Monoclinic Hf6Ni2CO from first principles

This crystal was modelled from Hf3NiN (Cmcm; itself a constructed crystal) by replacing N by C, then replacing 50% of the C by O in an ordered pattern.

Structure relaxed by r2SCAN in our DFT code. Also run on that structure: the hybrid HSE06 (our DFT code). Relaxed separately: PBEsol (our DFT code) and the machine-learned potential PET-MAD-S 1.6.

Computing times, on virtual CPUs of a shared AMD EPYC server
Method | k-points | One run
r2SCAN (our DFT code) | 11×11×4 | 1.8 min on 2 CPUs
r2SCAN (VASP) | 11×11×4 | not given
PBEsol (our DFT code) | 11×11×4 | 2.5 min on 1 CPU
r2SCAN (our DFT code, second run) | 11×11×4 | 66 s on 2 CPUs
HSE06 (our DFT code) | 10×10×4 | 87 s on 16 CPUs
HSEsol (our DFT code) | 10×10×4 | 70 s on 16 CPUs
PET-MAD-S 1.6 | n/a | under 1 s on 1 CPU
PBEsol+DMFT (w2dynamics) | 12×12×4 | not given
One run is the wall time to compute the 10-atom cell from scratch, at fixed geometry with those k-points, plus any analysis of its bands, orbitals and charges, which differs between methods. DMFT's k-points and times are for primitive cells, which can have fewer atoms, and one run covers its bands and all the iterations of its loop.

The properties listed below are for a state with no moment on Ni. The formation energy's elemental references include diamond-cubic C. HSE06 tends to make a metal's bands too wide and its moments too large, so a GGA is often nearer to measurement. The density of states is a broadened average over interpolated bands, and can be 20% or more from the value at the Fermi level itself.

The crystal is monoclinic, C2/m (No. 12), with a = 10.976 Å, b = 3.292 Å, c = 8.699 Å, β = 90.5°. Its sites are O 2a (0, 0, 0); C 2c (0, 0, 1/2); Ni 4i (0.7517, 0, 0.240); Hf 4i (0.0647, 0, 0.254), 4i (0.3641, 0, 0.059), 4i (0.3660, 0, 0.434).

At 0 K, PBEsol finds no imaginary vibration at the zone centre. Its r2SCAN energy of mixing from Hf3NiC and Hf3NiO in the Cmcm structure is −26 meV/atom.

Formation energy (eV/atom): r2SCAN gives −1.047, PBEsol gives −1.009
Volume per atom (Å³): r2SCAN gives 15.71, PBEsol gives 15.39, PET-MAD-S 1.6 gives 15.70
Bulk modulus (GPa): PBEsol gives 175, PET-MAD-S 1.6 gives 153
Density of states within 0.4 eV of E_F (states/eV per atom): r2SCAN gives 0.49, HSE06 gives 0.36, PBEsol gives 0.53
Shear modulus (GPa): PBEsol gives 93, PET-MAD-S 1.6 gives 81
Debye temperature from elasticity (K): PBEsol gives 354, PET-MAD-S 1.6 gives 333

It has no band gap in r2SCAN. It has none in HSE06 or HSEsol either. Dynamical mean-field theory (PBEsol+DMFT in w2dynamics; U = 8.9 eV and J = 0.93 eV on Ni d; a static U of 8 eV on O p) describes the paramagnet at 600 K. Such results depend on U and J, and some true Mott insulators stay metals. The paramagnet is a Fermi liquid. It has a mass enhancement of 1.1 and no large unscreened d moment.